Relaxed structures from a DFT study of interstitial H near the interface of monoclinic HfO2(001) on amorphous SiO2

They can include metastable forms and reference structures, such as a clean host or a free molecule. Learned potentials proposed many of the starting structures, and made any amorphous part.

A periodic cell (HHf50O178Si39, charge +1), relaxed in r2SCAN:
268
Lattice="11.4649 0 0 0.1224 11.5557 0 0 0 26.6217" pbc="T T T"
O 10.488 1.836 0.09
O 0.534 4.08 0.054
O 2.886 8.645 0.094
O 7.938 8.837 0.112
O 3.462 11.325 0.097
O 6.142 4.319 0.185
O 1.189 6.735 0.202
O 2.772 2.288 0.52
O 9.665 5.294 0.529
O 0.588 9.311 0.503
O 7.44 0.269 0.613
Hf 5.674 11.39 0.683
O 5.449 6.99 0.776
Hf 3.521 6.789 0.988
Hf 9.998 9.017 0.979
Hf 0.758 2.229 1.226
Hf 7.838 4.533 1.225
Hf 9.124 0.777 1.384
Hf 4.633 3.143 1.446
Hf 0.154 5.586 1.591
Hf 2.401 10.096 1.558
O 8.305 2.72 1.747
O 3.604 4.882 1.746
Hf 6.819 7.996 1.678
O 1.188 0.315 1.77
O 5.848 9.726 1.88
O 10.637 7.351 1.996
O 5.443 1.427 2.373
O 7.768 6.144 2.446
O 10.12 10.688 2.39
O 0.913 3.769 2.546
O 3.29 8.351 2.571
O 10.798 1.746 2.727
O 6.277 4.01 2.719
O 8.612 8.659 2.719
O 1.7 6.273 2.811
O 3.85 10.95 2.787
O 3.521 2.834 3.213
O 10.326 5.113 3.216
O 8.136 0.574 3.264
O 1.239 9.733 3.267
O 5.903 7.575 3.492
Hf 0.207 0.003 3.659
Hf 7.126 2.298 3.673
Hf 2.601 4.62 3.722
Hf 9.503 6.975 3.721
Hf 4.837 9.344 3.76
Hf 3.966 1.024 4.054
Hf 1.773 7.939 4.143
Hf 8.662 10.308 4.095
Hf 10.852 3.351 4.159
Hf 6.311 5.675 4.167
O 1.931 0.778 4.408
O 6.652 10.035 4.445
O 8.84 3.048 4.471
O 4.32 5.376 4.459
O 11.234 7.547 4.563
O 5.869 1.319 5.026
O 10.546 10.552 5.037
O 1.307 3.634 5.101
O 8.219 5.927 5.098
O 3.653 8.248 5.16
O 11.145 1.471 5.329
O 6.588 3.783 5.342
O 4.376 10.729 5.348
O 2.067 6.072 5.407
O 8.954 8.387 5.366
O 3.59 2.045 5.897
O 1.363 8.971 5.919
O 8.279 11.296 5.916
O 10.49 4.377 5.953
O 5.956 6.576 6.037
Hf 1.584 1.731 6.297
Hf 8.471 4.053 6.341
Hf 6.284 10.953 6.307
Hf 3.927 6.35 6.386
Hf 10.847 8.616 6.352
Hf 9.903 0.414 6.714
Hf 5.316 2.745 6.718
Hf 0.769 5.058 6.8
Hf 7.699 7.34 6.789
Hf 3.107 9.649 6.759
O 2.141 11.443 7.039
O 8.961 2.232 7.111
O 4.364 4.526 7.13
O 6.712 9.114 7.089
O 11.318 6.853 7.231
O 6.207 1.04 7.649
O 10.88 10.27 7.639
O 1.651 3.342 7.709
O 8.575 5.642 7.756
O 4.004 7.944 7.765
O 0.096 1.282 7.945
O 4.781 10.509 7.932
O 7.008 3.621 7.975
O 2.443 5.907 8.037
O 9.348 8.186 8.027
O 8.822 0.076 8.512
O 4.278 2.424 8.534
O 2.007 9.292 8.508
O 11.155 4.702 8.619
O 6.667 7.026 8.673
Hf 7.908 1.869 8.903
Hf 1.087 11.108 8.886
Hf 3.322 4.202 8.983
Hf 5.666 8.799 8.951
Hf 10.228 6.51 9.077
Hf 4.699 0.59 9.292
Hf 0.16 2.887 9.381
Hf 7.099 5.199 9.439
Hf 9.379 9.824 9.363
Hf 2.493 7.546 9.467
O 2.704 0.246 9.668
O 7.39 9.528 9.72
O 9.634 2.435 9.857
O 5.093 4.885 9.855
O 0.528 7.092 9.92
O 6.591 0.834 10.246
O 11.261 10.121 10.201
O 2.027 3.169 10.304
O 8.967 5.37 10.392
O 4.434 7.727 10.39
O 0.458 0.986 10.546
O 7.33 3.286 10.528
O 5.135 10.225 10.513
O 2.831 5.597 10.638
O 9.688 7.913 10.723
O 4.316 1.608 11.073
O 2.113 8.831 11.109
O 8.968 10.948 11.132
O 11.253 3.856 11.259
Hf 2.311 1.203 11.541
O 6.717 6.104 11.513
Hf 9.214 3.616 11.594
Hf 4.71 5.908 11.639
Hf 7.058 10.454 11.607
Hf 0.113 8.24 11.717
Hf 6.13 2.186 11.797
Hf 10.752 11.527 11.838
Hf 3.858 9.458 11.909
Hf 1.555 4.583 12.044
Hf 8.409 7.021 12.39
O 7.522 8.751 12.369
O 3.025 11.134 12.352
O 5.008 3.845 12.486
O 1.464 6.866 12.573
O 10.998 9.823 12.709
O 9.64 1.65 12.79
O 7.212 0.659 12.875
O 2.542 2.881 12.856
O 7.608 3.063 13.046
O 4.011 7.698 13.003
O 0.701 0.652 13.146
O 9.352 4.929 13.091
O 5.458 10.499 13.087
O 10.482 7.062 13.172
O 3.286 5.382 13.276
O 4.778 1.586 13.616
Si 8.252 1.696 13.648
Si 4.002 3.096 13.555
Si 2.716 6.875 13.597
O 0.474 4.77 13.661
Si 10.585 5.575 13.945
Si 5.034 0.034 14.251
O 1.6 9.818 14.264
O 8.072 6.924 14.363
Si 0.84 11.289 14.471
O 10.791 11.034 15.048
O 3.909 3.534 15.061
O 2.294 7.395 15.072
O 3.932 11.01 15.091
O 8.21 1.663 15.27
O 6.148 0.229 15.391
O 10.402 5.384 15.544
Si 1.594 8.789 15.535
O 8.94 9.131 15.527
O 1.535 0.41 15.717
Si 8.224 7.675 15.768
O 11.504 8.635 15.928
Si 10.337 9.779 15.988
Si 6.901 1.369 16.237
Si 2.904 11.107 16.319
O 6.009 2.723 16.431
O 6.766 7.849 16.42
Si 4.622 3.575 16.499
O 2.423 9.587 16.692
O 4.814 5.144 16.821
O 9.049 6.93 16.98
Si 10.261 5.869 17.08
O 3.538 2.953 17.512
O 10.223 10.322 17.489
O 3.426 0.301 17.584
O 0.17 6.573 17.569
O 7.219 0.769 17.703
O 4.576 7.702 17.674
Si 6.086 8.311 17.794
O 6.316 9.898 17.878
Si 4.212 6.14 17.953
O 2.631 5.968 18.116
O 10.011 4.707 18.229
Si 3.087 1.68 18.378
O 1.511 1.697 18.698
Si 7.04 11.075 18.721
Si 1.219 6.363 18.771
Si 10.068 10.573 19.063
O 6.666 7.692 19.198
O 4.959 5.681 19.315
O 10.748 0.36 19.447
O 8.473 10.673 19.381
O 1.37 7.712 19.632
O 3.986 1.734 19.705
Si 10.72 4.382 19.684
O 0.665 5.179 19.724
Si 0.386 1.464 19.844
O 10.762 9.363 19.897
O 5.959 11.387 19.881
O 11.015 2.83 19.975
Si 6.157 6.438 20.079
O 7.392 5.443 20.336
Si 0.743 8.913 20.483
O 1.823 10.133 20.453
Si 4.823 0.781 20.695
O 9.813 4.857 20.948
O 1.182 1.01 21.208
O 5.832 1.701 21.55
O 5.527 6.825 21.541
Si 8.344 4.996 21.56
Si 2.196 11.245 21.585
O 3.802 11.547 21.568
O 5.237 4.191 22.022
O 0.557 8.477 22.042
O 7.764 3.579 22.163
Si 6.262 2.989 22.389
Si 5.056 5.695 22.596
O 8.304 6.164 22.72
O 1.712 10.614 23.028
O 3.561 5.84 23.129
Si 0.753 9.327 23.4
O 6.082 2.485 23.936
O 6.01 5.801 23.92
Si 7.405 6.591 24.005
O 10.781 9.79 23.966
O 10.129 0.688 24.319
O 7.122 8.15 24.268
O 11.247 2.976 24.409
O 1.717 4.673 24.371
O 8.278 10.404 24.495
O 3.549 1.428 24.611
Si 3.219 5.182 24.574
O 1.35 8.395 24.586
O 10.71 5.488 24.755
Si 9.809 10.753 24.797
Si 4.818 2.426 24.917
O 4.164 3.9 24.962
Si 0.336 4.347 25.064
Si 11.091 1.6 25.192
O 8.139 6.004 25.349
Si 7.275 9.409 25.295
O 1.126 1.055 25.664
O 3.482 6.205 25.74
O 5.939 10.192 25.715
Si 9.7 6.216 25.773
Si 2.749 1.081 25.981
O 10.14 7.723 25.997
H 5.835 4.88 26.078
Si 1.388 8.221 26.183
O 5.242 1.889 26.411
O 9.964 10.767 26.421

A periodic cell (HHf50O178Si39, charge -1), relaxed in r2SCAN:
268
Lattice="11.4649 0 0 0.1224 11.5557 0 0 0 26.6217" pbc="T T T"
O 2.9 8.606 0.039
O 3.446 11.228 0.044
O 10.499 1.851 0.086
O 7.982 8.821 0.111
O 1.228 6.691 0.177
O 6.447 4.075 0.353
O 9.65 5.29 0.515
O 0.607 9.257 0.514
O 5.55 7.01 0.585
O 7.503 0.101 0.742
O 2.755 2.099 0.678
Hf 3.65 6.73 0.708
Hf 5.691 11.384 0.754
Hf 10.009 8.978 0.97
Hf 0.793 2.179 1.223
Hf 4.777 3.265 1.289
Hf 9.17 0.723 1.432
Hf 7.934 4.424 1.391
Hf 0.161 5.554 1.548
Hf 2.423 10.048 1.532
Hf 6.848 7.933 1.663
O 1.143 0.223 1.77
O 3.683 4.999 1.797
O 8.386 2.582 1.899
O 5.876 9.643 1.916
O 10.647 7.32 1.996
O 5.524 1.433 2.404
O 10.16 10.623 2.42
O 0.915 3.746 2.509
O 7.774 6.168 2.506
O 3.29 8.303 2.531
O 8.631 8.63 2.726
O 3.898 10.951 2.728
O 10.849 1.698 2.761
O 6.367 4.003 2.88
O 1.597 6.218 2.876
O 3.57 2.859 3.201
O 10.281 5.05 3.177
O 8.191 0.505 3.345
O 1.284 9.696 3.29
O 5.855 7.508 3.454
Hf 7.152 2.233 3.702
Hf 2.654 4.607 3.673
Hf 9.509 6.931 3.705
Hf 4.839 9.299 3.721
Hf 0.362 11.506 3.66
Hf 4.001 1.059 3.983
Hf 10.871 3.323 4.143
Hf 1.792 7.886 4.111
Hf 8.681 10.247 4.111
Hf 6.329 5.655 4.184
O 1.961 0.772 4.387
O 8.875 3.004 4.537
O 4.338 5.338 4.525
O 6.663 9.966 4.473
O 11.237 7.523 4.573
O 5.873 1.264 5.059
O 1.317 3.611 5.085
O 8.234 5.893 5.135
O 10.563 10.508 5.066
O 3.66 8.204 5.155
O 11.168 1.433 5.35
O 4.372 10.684 5.33
O 6.617 3.737 5.424
O 2.082 6.051 5.439
O 8.961 8.346 5.387
O 3.611 2.039 5.885
O 1.378 8.938 5.924
O 10.515 4.373 5.952
O 8.289 11.248 5.958
O 5.972 6.577 6.067
Hf 1.613 1.716 6.266
Hf 10.87 8.591 6.341
Hf 6.278 10.928 6.286
Hf 8.496 4.025 6.352
Hf 3.942 6.327 6.388
Hf 9.917 0.385 6.71
Hf 5.327 2.717 6.723
Hf 3.119 9.624 6.726
Hf 0.789 5.036 6.776
Hf 7.716 7.317 6.795
O 2.149 11.422 7.036
O 6.725 9.092 7.116
O 8.992 2.209 7.15
O 4.39 4.509 7.17
O 11.333 6.83 7.249
O 6.226 1.021 7.674
O 1.666 3.332 7.708
O 10.896 10.25 7.657
O 8.59 5.629 7.789
O 4.016 7.938 7.774
O 4.79 10.501 7.932
O 0.116 1.268 7.959
O 7.035 3.6 8.019
O 9.367 8.17 8.048
O 2.46 5.896 8.063
O 8.85 0.062 8.541
O 4.277 2.398 8.548
O 2.018 9.277 8.511
O 11.162 4.681 8.631
O 6.676 7.01 8.705
Hf 7.928 1.849 8.912
Hf 5.681 8.786 8.942
Hf 1.103 11.091 8.874
Hf 3.334 4.186 8.984
Hf 10.248 6.491 9.072
Hf 4.722 0.572 9.287
Hf 0.174 2.869 9.37
Hf 7.113 5.181 9.442
Hf 9.397 9.809 9.361
Hf 2.506 7.539 9.454
O 2.722 0.225 9.677
O 7.406 9.523 9.733
O 9.652 2.419 9.889
O 5.103 4.865 9.881
O 0.541 7.084 9.937
O 11.275 10.104 10.219
O 6.605 0.817 10.27
O 2.03 3.152 10.31
O 8.973 5.368 10.423
O 4.436 7.711 10.403
O 5.148 10.212 10.52
O 0.473 0.969 10.55
O 7.347 3.272 10.552
O 2.834 5.579 10.659
O 9.699 7.903 10.743
O 4.332 1.604 11.081
O 2.123 8.833 11.117
O 8.984 10.936 11.156
O 11.266 3.854 11.276
Hf 2.327 1.193 11.526
O 6.72 6.095 11.537
Hf 9.228 3.612 11.601
Hf 4.715 5.906 11.64
Hf 7.073 10.444 11.607
Hf 0.125 8.245 11.717
Hf 6.143 2.18 11.804
Hf 10.766 11.521 11.84
Hf 3.863 9.456 11.905
Hf 1.56 4.578 12.047
Hf 8.421 7.009 12.368
O 7.531 8.738 12.371
O 3.048 11.137 12.373
O 5.015 3.837 12.51
O 1.469 6.883 12.595
O 11.031 9.83 12.734
O 9.653 1.64 12.819
O 2.544 2.877 12.85
O 7.221 0.657 12.899
O 4.018 7.717 13.025
O 0.72 0.669 13.143
O 7.618 3.064 13.062
O 9.363 4.924 13.106
O 5.479 10.492 13.101
O 10.487 7.066 13.188
O 3.296 5.395 13.295
O 4.781 1.575 13.627
Si 3.999 3.077 13.552
Si 2.726 6.888 13.61
Si 8.26 1.698 13.663
O 0.487 4.782 13.684
Si 10.592 5.58 13.954
Si 5.053 0.029 14.256
O 1.627 9.844 14.285
O 8.056 6.924 14.354
Si 0.873 11.318 14.47
O 3.857 3.496 15.063
O 2.311 7.421 15.091
O 3.967 10.996 15.117
O 10.833 11.077 15.075
O 8.208 1.692 15.291
O 6.154 0.255 15.41
O 8.998 9.153 15.433
O 10.385 5.395 15.556
Si 1.621 8.819 15.554
O 1.579 0.452 15.705
Si 8.229 7.734 15.716
O 11.533 8.674 15.961
Si 10.358 9.808 15.977
Si 6.886 1.415 16.245
O 6.78 8.057 16.342
Si 2.93 11.139 16.33
O 5.988 2.773 16.419
Si 4.588 3.61 16.483
O 4.747 5.196 16.74
O 2.435 9.627 16.718
O 9.023 6.982 16.951
Si 10.228 5.909 17.078
O 3.528 3.011 17.534
O 10.148 10.324 17.479
O 3.438 0.358 17.589
O 0.155 6.589 17.556
O 4.587 7.759 17.605
O 7.186 0.842 17.727
Si 6.08 8.415 17.735
Si 4.21 6.201 17.903
O 6.21 10.006 17.95
O 2.633 6.037 18.142
O 9.958 4.774 18.25
Si 3.067 1.729 18.385
O 1.484 1.727 18.674
Si 1.196 6.4 18.771
Si 6.99 11.17 18.768
O 6.744 7.736 19.057
Si 10.023 10.61 19.051
O 5.03 5.732 19.211
O 10.715 0.402 19.395
O 8.432 10.728 19.385
O 1.319 7.763 19.61
O 3.93 1.8 19.729
Si 10.672 4.429 19.703
O 0.624 5.225 19.727
Si 0.352 1.499 19.819
O 10.988 2.869 19.938
O 10.72 9.412 19.896
O 5.857 0.004 19.967
Si 6.212 6.521 19.977
O 7.431 5.529 20.281
O 1.781 10.172 20.442
Si 0.701 8.954 20.482
Si 4.768 0.897 20.766
O 9.771 4.851 20.984
O 1.131 1.04 21.186
O 5.551 7.038 21.367
O 3.626 0.035 21.569
Si 8.287 5.066 21.575
Si 2.147 11.278 21.586
O 5.65 1.871 21.685
O 5.139 4.447 21.875
O 0.521 8.502 22.03
O 7.613 3.697 22.175
Si 6.065 3.231 22.441
Si 4.962 5.972 22.439
O 8.249 6.252 22.696
O 3.44 6.3 22.835
O 1.662 10.636 23.015
Si 0.712 9.34 23.402
H 3.705 4.154 23.832
O 5.885 6.01 23.776
O 10.735 9.802 23.94
O 5.843 2.894 24.007
Si 7.33 6.678 23.987
O 1.486 5.051 24.168
Si 3.05 5.406 24.175
O 7.126 8.253 24.23
O 10.152 0.708 24.329
O 11.4 2.941 24.365
O 1.314 8.405 24.573
O 8.27 10.482 24.554
O 3.522 1.587 24.701
O 10.514 5.358 24.716
Si 9.814 10.783 24.82
Si 0.306 4.389 24.999
Si 11.135 1.608 25.201
Si 4.787 2.559 25.175
O 8.062 6.094 25.31
Si 7.281 9.443 25.33
O 3.466 6.245 25.46
O 1.129 0.997 25.686
Si 9.615 6.188 25.754
O 5.938 10.177 25.775
Si 2.757 1.042 26.023
O 4.174 3.762 26.026
O 10.174 7.666 25.991
Si 1.388 8.183 26.171
O 5.386 1.646 26.407
O 10.032 10.749 26.43
O 0.59 4.088 26.597

A periodic cell (HHf50O178Si39, charge -1), relaxed in r2SCAN:
268
Lattice="11.4649 0 0 0.1224 11.5557 0 0 0 26.6217" pbc="T T T"
O 0.546 4.066 0.041
O 7.847 9.111 0.033
O 10.491 1.83 0.092
O 2.854 8.623 0.071
O 3.438 11.313 0.086
O 1.154 6.704 0.179
O 6.178 4.17 0.316
O 2.77 2.292 0.512
O 9.659 5.258 0.508
O 0.555 9.286 0.519
O 7.428 0.325 0.592
O 5.508 6.989 0.709
Hf 5.673 11.39 0.679
Hf 3.603 6.791 0.921
H 8.606 7.311 0.913
Hf 9.861 8.905 0.922
Hf 0.776 2.228 1.214
Hf 7.786 4.495 1.268
Hf 9.122 0.755 1.376
Hf 4.745 3.199 1.393
Hf 2.378 10.076 1.523
Hf 0.134 5.584 1.581
Hf 6.938 7.933 1.597
O 3.621 4.91 1.744
O 1.178 0.3 1.763
O 8.323 2.688 1.826
O 5.891 9.709 1.839
O 10.679 7.352 2.041
O 5.463 1.431 2.36
O 10.105 10.667 2.39
O 0.911 3.76 2.539
O 3.289 8.333 2.537
O 7.743 6.069 2.598
O 10.809 1.735 2.735
O 3.864 10.944 2.747
O 6.263 3.985 2.835
O 1.67 6.253 2.837
O 8.598 8.664 2.799
O 3.535 2.839 3.223
O 10.327 5.098 3.239
O 8.126 0.544 3.266
O 1.255 9.726 3.274
O 5.901 7.551 3.442
Hf 0.324 11.537 3.63
Hf 7.148 2.281 3.677
Hf 2.624 4.607 3.687
Hf 9.5 6.959 3.718
Hf 4.874 9.316 3.682
Hf 3.974 1.028 4.002
Hf 10.859 3.34 4.144
Hf 1.776 7.921 4.112
Hf 8.677 10.301 4.087
Hf 6.326 5.68 4.179
O 1.932 0.774 4.394
O 8.855 3.024 4.518
O 4.319 5.378 4.479
O 6.661 10.018 4.453
O 11.238 7.531 4.591
O 5.862 1.301 5.029
O 10.554 10.538 5.049
O 1.31 3.623 5.096
O 3.655 8.23 5.134
O 8.235 5.919 5.17
O 11.148 1.455 5.335
O 4.377 10.704 5.324
O 6.606 3.768 5.399
O 2.064 6.064 5.426
O 8.963 8.374 5.405
O 3.597 2.03 5.896
O 1.373 8.961 5.918
O 8.28 11.304 5.929
O 10.505 4.367 5.969
O 5.959 6.601 6.054
Hf 1.596 1.723 6.265
Hf 8.484 4.048 6.35
Hf 10.862 8.603 6.343
Hf 6.279 10.949 6.275
Hf 3.932 6.349 6.364
Hf 9.909 0.405 6.701
Hf 5.317 2.733 6.702
Hf 3.12 9.64 6.712
Hf 0.779 5.05 6.778
Hf 7.713 7.333 6.793
O 2.143 11.431 7.032
O 8.982 2.227 7.142
O 4.37 4.522 7.139
O 6.725 9.117 7.104
O 11.324 6.842 7.251
O 10.885 10.268 7.647
O 6.216 1.04 7.655
O 1.658 3.343 7.708
O 8.585 5.639 7.801
O 4.011 7.951 7.758
O 0.109 1.279 7.949
O 4.784 10.514 7.923
O 7.022 3.618 8.003
O 2.453 5.91 8.049
O 9.36 8.179 8.052
O 8.831 0.07 8.525
O 4.28 2.418 8.539
O 2.013 9.286 8.501
O 11.16 4.694 8.635
O 6.666 7.022 8.695
Hf 7.918 1.863 8.898
Hf 5.673 8.799 8.93
Hf 1.097 11.098 8.863
Hf 3.327 4.198 8.968
Hf 10.24 6.501 9.075
Hf 4.714 0.586 9.273
Hf 0.168 2.878 9.364
Hf 7.109 5.194 9.437
Hf 2.499 7.548 9.441
Hf 9.388 9.824 9.351
O 2.716 0.236 9.666
O 7.399 9.521 9.729
O 9.644 2.425 9.879
O 5.099 4.879 9.865
O 0.538 7.094 9.929
O 11.267 10.112 10.205
O 6.598 0.824 10.253
O 2.028 3.159 10.301
O 8.967 5.376 10.43
O 4.429 7.72 10.392
O 0.468 0.976 10.541
O 7.339 3.281 10.541
O 5.142 10.219 10.509
O 2.832 5.584 10.643
O 9.696 7.905 10.743
O 4.326 1.606 11.071
O 2.115 8.84 11.107
O 8.974 10.943 11.142
O 11.261 3.854 11.269
Hf 2.322 1.194 11.517
O 6.715 6.106 11.533
Hf 9.223 3.615 11.595
Hf 4.711 5.91 11.627
Hf 7.067 10.441 11.599
Hf 0.123 8.246 11.709
Hf 6.138 2.18 11.79
Hf 10.758 11.524 11.825
Hf 3.857 9.456 11.893
Hf 1.561 4.577 12.03
Hf 8.425 7.012 12.368
O 7.537 8.742 12.375
O 3.039 11.137 12.363
O 5.012 3.836 12.495
O 1.47 6.876 12.575
O 11.015 9.831 12.718
O 9.646 1.638 12.806
O 2.541 2.874 12.841
O 7.213 0.653 12.883
O 4.011 7.716 13.014
O 0.706 0.657 13.139
O 7.612 3.059 13.053
O 9.368 4.915 13.11
O 5.469 10.484 13.09
O 10.495 7.059 13.178
O 3.297 5.39 13.28
Si 3.998 3.075 13.539
O 4.778 1.571 13.612
Si 8.253 1.691 13.648
Si 2.721 6.881 13.595
O 0.497 4.776 13.67
Si 10.603 5.574 13.946
Si 5.036 0.023 14.241
O 1.605 9.822 14.268
O 8.091 6.923 14.36
Si 0.843 11.293 14.457
O 3.864 3.487 15.053
O 2.295 7.4 15.076
O 3.94 10.999 15.093
O 10.799 11.046 15.053
O 8.203 1.667 15.275
O 6.14 0.232 15.394
Si 1.599 8.795 15.536
O 8.949 9.145 15.53
O 10.421 5.389 15.552
O 1.54 0.419 15.704
Si 8.236 7.684 15.753
O 11.508 8.648 15.937
Si 10.344 9.794 15.991
Si 6.886 1.381 16.231
Si 2.905 11.115 16.311
O 5.992 2.738 16.417
O 6.774 7.871 16.399
Si 4.596 3.58 16.474
O 4.764 5.163 16.738
O 2.421 9.598 16.697
O 9.054 6.942 16.975
Si 10.269 5.883 17.08
O 3.532 2.978 17.52
O 10.227 10.347 17.49
O 3.421 0.324 17.572
O 0.176 6.592 17.57
O 4.578 7.715 17.639
O 7.198 0.792 17.705
Si 6.088 8.326 17.771
Si 4.212 6.151 17.905
O 6.312 9.915 17.868
O 2.635 5.992 18.124
O 10.019 4.73 18.237
Si 3.08 1.696 18.376
O 1.503 1.713 18.694
Si 7.027 11.092 18.72
Si 1.223 6.394 18.776
Si 10.067 10.602 19.064
O 5.008 5.651 19.219
O 6.665 7.702 19.166
O 10.735 0.399 19.447
O 8.468 10.696 19.37
O 1.373 7.754 19.616
O 3.979 1.744 19.699
Si 10.717 4.418 19.703
O 0.664 5.218 19.735
Si 0.385 1.491 19.853
O 10.769 9.399 19.897
O 5.946 11.396 19.881
O 11.026 2.865 19.984
Si 6.153 6.438 20.037
O 7.396 5.465 20.315
Si 0.75 8.946 20.488
O 1.829 10.168 20.45
Si 4.828 0.811 20.701
O 9.805 4.896 20.953
O 1.184 1.034 21.208
O 5.451 6.844 21.448
O 5.856 1.751 21.504
O 3.682 0.025 21.575
Si 8.332 5.057 21.573
Si 2.196 11.268 21.602
O 5.236 4.227 21.983
O 0.567 8.495 22.034
O 7.759 3.636 22.172
Si 6.256 3.033 22.386
Si 5.029 5.735 22.556
O 8.275 6.262 22.674
O 1.701 10.626 23.024
O 3.528 5.846 23.076
Si 0.731 9.339 23.41
O 5.989 5.902 23.842
O 6.056 2.492 23.905
O 10.746 9.809 23.917
Si 7.379 6.689 23.986
O 7.083 8.253 24.224
O 10.152 0.7 24.307
O 1.683 4.719 24.34
O 11.265 2.972 24.4
O 8.256 10.512 24.396
Si 3.199 5.191 24.536
O 3.525 1.435 24.583
O 1.324 8.41 24.586
O 10.665 5.465 24.751
Si 9.788 10.776 24.782
Si 4.796 2.443 24.901
O 4.124 3.902 24.891
Si 0.32 4.358 25.061
Si 11.103 1.604 25.198
Si 7.21 9.563 25.213
O 8.131 6.078 25.283
O 5.863 10.356 25.58
O 1.13 1.05 25.663
O 3.455 6.235 25.682
Si 9.667 6.222 25.781
O 10.197 7.729 25.906
Si 2.761 1.088 25.978
Si 1.336 8.201 26.193
O 5.195 1.859 26.374
O 9.948 10.748 26.397
